Relaxed structures: Fm-3m Rh(110) on F-43m GaP(110)

2 cells of Rh(110) on 1 of GaP(110), with [001] along [1-10]; the film is strained by +1.3% and +1.3% in the plane and −0.5% along its normal. The learned potential PET-MAD placed the film on the substrate, for up to three pairs of terminations. DFT then relaxed up to 6 Å on each side of the interface, with the rest of the substrate held and the rest of the film rigid, and the same atoms of each slab alone.

The interface (Ga10P10Rh18), relaxed in r2SCAN+rVV10:
38
Lattice="3.8427 0 0 0 5.4344 0 0 0 43.2" pbc="T T F"
P 3.837 1.202 6.734
Ga 1.916 2.338 7.334
Ga 3.842 0.001 8.783
P 1.919 4.078 8.869
P 3.842 1.336 10.761
Ga 1.922 2.704 10.798
Ga 0 0 12.697
P 1.921 4.076 12.697
P 0 1.359 14.618
Ga 1.921 2.717 14.618
Ga 0 0 16.54
P 1.921 4.076 16.54
P 0 1.359 18.461
Ga 1.921 2.717 18.461
P 1.921 4.102 20.344
Ga 0 0.006 20.409
Ga 1.921 2.677 22.168
P 3.842 1.33 22.367
P 1.92 3.685 24.294
Ga 3.841 0.899 24.757
Rh 1.92 5.082 25.931
Rh 1.92 2.314 25.962
Rh 3.841 0.988 27.331
Rh 3.841 3.695 27.34
Rh 1.92 2.344 28.631
Rh 1.92 5.048 28.614
Rh 3.841 0.978 29.977
Rh 3.841 3.697 29.976
Rh 1.919 2.339 31.31
Rh 1.919 5.056 31.31
Rh 3.841 0.98 32.596
Rh 3.841 3.697 32.596
Rh 1.924 2.34 33.96
Rh 1.924 5.057 33.96
Rh 0.001 0.977 35.314
Rh 0.001 3.695 35.314
Rh 1.924 2.334 36.494
Rh 1.924 5.052 36.494

The strained slab of Fm-3m Rh(110) alone (Rh18), relaxed in r2SCAN+rVV10:
18
Lattice="3.8427 0 0 0 5.4344 0 0 0 24" pbc="T T F"
Rh 1.917 2.335 6.808
Rh 1.917 5.052 6.808
Rh 3.838 0.976 8
Rh 3.838 3.694 8
Rh 1.917 2.335 9.345
Rh 1.917 5.053 9.345
Rh 3.838 0.977 10.691
Rh 3.838 3.694 10.691
Rh 1.916 2.336 12.01
Rh 1.916 5.053 12.01
Rh 3.837 0.976 13.297
Rh 3.837 3.694 13.297
Rh 1.92 2.337 14.661
Rh 1.92 5.054 14.661
Rh 3.841 0.974 16.015
Rh 3.841 3.691 16.015
Rh 1.921 2.331 17.195
Rh 1.921 5.048 17.195
